Relaxed point defects in In3GaSb4 (I-42m)

Each is one defect in a periodic cell, named by the atoms that it adds and removes. Nearby atoms may have rearranged, and its site needn't be the most stable one. Unless it was free, the lattice is the bulk crystal's, which may come from another functional.

One interstitial Se atom (Ga6In18Sb24Se, charge -2), loosely relaxed in r2SCAN+rVV10:
49
Lattice="3.2096 -9.6289 -6.4066 3.2096 9.6289 -6.4066 9.6289 -3.2096 6.4066" pbc="T T T"
In 6.386 -3.19 -9.622
In 6.384 3.178 -9.573
Sb 11.308 -1.522 -7.956
Sb 7.895 -4.824 -7.926
Sb 4.902 -1.522 -7.896
Sb 7.958 1.514 -7.931
Sb 4.837 4.843 -7.907
Ga 6.083 -6.203 -6.52
In 9.649 -3.199 -6.358
Ga 6.434 0.012 -6.362
In 9.606 3.208 -6.36
Ga 6.366 6.378 -6.354
In 3.306 -3.081 -6.148
Sb 7.608 -7.744 -5.17
Sb 14.38 -1.542 -4.902
Sb 4.862 7.976 -4.861
Sb 11.275 -4.955 -4.82
Sb 7.941 -1.546 -4.802
Sb 4.895 1.538 -4.809
Sb 11.307 1.504 -4.845
Sb 7.937 4.898 -4.806
Sb 4.878 -4.791 -4.684
Se 9.832 -9.462 -3.663
In 6.473 -9.54 -3.283
In 9.605 -6.727 -3.319
In 12.893 -3.251 -3.241
In 12.805 3.193 -3.158
In 9.63 -0.014 -3.143
In 6.401 3.23 -3.118
In 6.517 -3.218 -3.032
In 3.258 0.076 -3.048
Sb 1.523 1.775 -1.666
Sb 8.184 -4.967 -1.614
Sb 11.217 -1.755 -1.576
Sb 11.119 4.793 -1.583
Sb 8.091 1.673 -1.482
Sb 11.405 -7.926 -1.358
Sb 4.738 -1.711 -1.449
Ga 9.708 -9.543 -0.058
Ga 9.853 -3.553 -0.142
Ga 9.647 3.261 0.002
In 6.362 0.032 0.097
In 12.783 -0.038 0.055
Sb 8.298 -1.974 1.102
Sb 11.098 1.671 1.557
Sb 11.242 -4.725 1.734
In 9.365 -0.078 2.999
In 6.526 -3.057 3.051
In 9.648 -3.198 6.354

One interstitial Se atom (Ga6In18Sb24Se), relaxed in r2SCAN+rVV10:
49
Lattice="3.2096 -9.6289 -6.4066 3.2096 9.6289 -6.4066 9.6289 -3.2096 6.4066" pbc="T T T"
In 6.374 -3.2 -9.604
In 6.423 3.179 -9.581
Sb 7.94 -4.833 -7.956
Sb 11.363 -1.537 -7.98
Sb 4.852 -1.521 -7.935
Sb 7.964 1.497 -7.946
Sb 4.899 4.872 -7.933
In 9.646 -3.164 -6.43
In 16.029 -3.217 -6.379
Ga 6.384 0.018 -6.403
In 9.604 3.216 -6.406
Ga 6.378 6.453 -6.383
Ga 6.312 -6.146 -6.333
Sb 7.734 -7.725 -4.853
Sb 7.929 -1.524 -4.89
Sb 14.365 -1.527 -4.855
Sb 4.862 1.549 -4.861
Sb 11.299 1.544 -4.874
Sb 7.948 4.929 -4.889
Sb 11.256 -4.892 -4.847
Sb 4.764 -4.743 -4.788
Sb 4.862 7.956 -4.831
In 6.451 -9.634 -3.22
In 9.666 -6.523 -3.205
In 6.466 -3.199 -3.181
In 12.832 -3.223 -3.221
In 3.171 0.02 -3.213
In 9.596 0.015 -3.246
In 12.828 3.183 -3.166
In 6.397 3.271 -3.238
In 9.655 6.224 -3.071
Sb 8.105 -4.803 -1.581
Sb 4.677 -1.716 -1.601
Sb 11.162 -1.642 -1.605
Sb 8.075 1.721 -1.613
Sb 11.226 -8.097 -1.477
Sb 11.162 4.585 -1.386
Sb 1.839 1.646 -1.335
In 5.991 0.367 -0.325
Ga 9.614 -3.202 -0.154
Ga 9.636 -9.615 0.014
In 12.812 0.007 0.004
In 12.759 -6.317 0.064
Ga 9.548 3.119 0.115
Sb 11.06 -4.678 1.568
Sb 11.128 1.611 1.6
Sb 8.615 -2.164 2.018
Se 6.966 -0.158 1.968
In 9.839 -0.034 3.444

One interstitial Se atom (Ga6In18Sb24Se, charge -1, atomic moments summing to 0.6 μB), loosely relaxed in r2SCAN+rVV10:
49
Lattice="3.2096 -9.6289 -6.4066 3.2096 9.6289 -6.4066 9.6289 -3.2096 6.4066" pbc="T T T"
In 6.37 -3.196 -9.614
In 6.369 3.158 -9.562
Sb 11.354 -1.471 -8.027
Sb 7.928 -4.809 -7.939
Sb 4.883 -1.532 -7.895
Sb 7.934 1.503 -7.914
Sb 4.846 4.842 -7.905
Ga 6.158 -6.144 -6.476
In 9.694 -3.149 -6.43
In 9.596 3.187 -6.358
Ga 6.371 6.378 -6.355
Ga 6.413 -0.009 -6.349
In 3.317 -3.149 -6.182
Sb 7.606 -7.815 -5.131
Sb 11.274 -4.917 -4.858
Sb 14.351 -1.543 -4.885
Sb 4.84 7.95 -4.866
Sb 7.96 -1.559 -4.833
Sb 4.873 1.521 -4.813
Sb 11.303 1.498 -4.843
Sb 7.925 4.879 -4.819
Sb 4.882 -4.811 -4.65
Se 9.926 -9.299 -3.874
In 6.394 -9.564 -3.27
In 9.582 -6.605 -3.331
In 12.857 -3.247 -3.212
In 9.626 -0.03 -3.163
In 12.804 3.175 -3.153
In 3.232 0.071 -3.053
In 6.379 3.217 -3.15
In 6.542 -3.211 -3.048
Sb 1.581 1.772 -1.561
Sb 11.13 4.763 -1.559
Sb 8.177 -4.909 -1.534
Sb 4.725 -1.729 -1.481
Sb 11.187 -1.743 -1.546
Sb 8.108 1.692 -1.531
Sb 11.346 -7.942 -1.393
Ga 9.87 -3.515 -0.054
In 6.369 0.035 -0.054
Ga 9.694 -9.548 -0.041
In 12.793 -0.035 0.048
Ga 9.639 3.237 0.019
Sb 8.253 -1.949 1.218
Sb 11.108 1.658 1.559
Sb 11.266 -4.78 1.729
In 6.503 -3.151 3.09
In 9.457 -0.07 3.071
In 9.622 -3.201 6.386
